Relaxed surfaces of La3AsS3 (P213)

Miller indices refer to the conventional cell with roughly a = 8.8 Å. A slab's termination, or an adsorbate's site, needn't be the most stable one. Unless it was free, the lattice is the bulk crystal's, which may come from another functional.

A (100) slab with N added as an adsorbate (4 As, 12 La, 1 N and 12 S atoms, net moment 1 μB), relaxed in RPBE with the first 17 atoms held:
29
Lattice="8.9513 0 0 0 8.9513 0 0 0 24.6158" pbc="T T F"
S 7.44 0.488 6.782
La 7.127 3.283 6.772
As 0.808 3.996 7.241
La 0.016 6.95 7.84
S 6.196 5.937 7.998
S 2.844 7.262 8.323
La 5.424 8.845 8.719
La 3.378 4.48 8.843
S 6.092 2.779 9.317
S 2.981 1.581 9.667
La 0.145 2.307 9.999
As 8.275 8.375 10.347
S 0.696 5.183 10.528
La 6.748 5.61 10.99
La 2.273 7.817 11.126
S 5.171 8.244 11.587
As 3.799 5.052 11.769
La 4.607 2.203 12.033
S 7.465 2.828 12.48
S 1.653 1.609 12.772
La 8.018 8.864 13.225
La 0.926 4.52 13.409
S 7.277 6.138 13.805
S 1.629 7.382 14.028
La 4.411 6.321 14.522
As 5.563 0.775 14.916
La 2.714 0.982 15.356
S 2.861 3.916 15.415
N 4.404 8.42 15.568

A (100) slab with N added as an adsorbate (4 As, 12 La, 1 N and 12 S atoms, net moment 1 μB), relaxed in RPBE with the first 17 atoms held:
29
Lattice="8.9513 0 0 0 8.9513 0 0 0 24.6158" pbc="T T F"
S 7.44 0.488 6.782
La 7.127 3.283 6.772
As 0.808 3.996 7.241
La 0.016 6.95 7.84
S 6.196 5.937 7.998
S 2.844 7.262 8.323
La 5.424 8.845 8.719
La 3.378 4.48 8.843
S 6.092 2.779 9.317
S 2.981 1.581 9.667
La 0.145 2.307 9.999
As 8.275 8.375 10.347
S 0.696 5.183 10.528
La 6.748 5.61 10.99
La 2.273 7.817 11.126
S 5.171 8.244 11.587
As 3.799 5.052 11.769
La 4.713 2.218 12.063
S 7.457 2.95 12.345
S 1.677 1.676 12.61
La 8.084 0.094 13.33
La 0.915 4.408 13.479
S 7.376 6.173 13.811
N 0.809 1.836 14.123
S 1.815 7.471 14.124
La 4.528 6.342 14.291
As 5.32 0.438 14.633
S 3.186 3.967 15.327
La 2.571 1.206 15.371

A (100) slab (4 As, 12 La and 12 S atoms), relaxed in RPBE with the first 17 atoms held:
28
Lattice="8.9513 0 0 0 8.9513 0 0 0 24.6158" pbc="T T F"
S 7.44 0.488 6.782
La 7.127 3.283 6.772
As 0.808 3.996 7.241
La 0.016 6.95 7.84
S 6.196 5.937 7.998
S 2.844 7.262 8.323
La 5.424 8.845 8.719
La 3.378 4.48 8.843
S 6.092 2.779 9.317
S 2.981 1.581 9.667
La 0.145 2.307 9.999
As 8.275 8.375 10.347
S 0.696 5.183 10.528
La 6.748 5.61 10.99
La 2.273 7.817 11.126
S 5.171 8.244 11.587
As 3.799 5.052 11.769
La 4.621 2.169 12.123
S 7.457 2.896 12.448
S 1.615 1.694 12.797
La 7.858 8.95 13.275
La 0.951 4.582 13.397
S 7.326 6.164 13.791
S 1.725 7.488 14.118
La 4.498 6.476 14.275
As 5.287 0.481 14.87
La 2.656 1.191 15.345
S 2.972 3.985 15.327
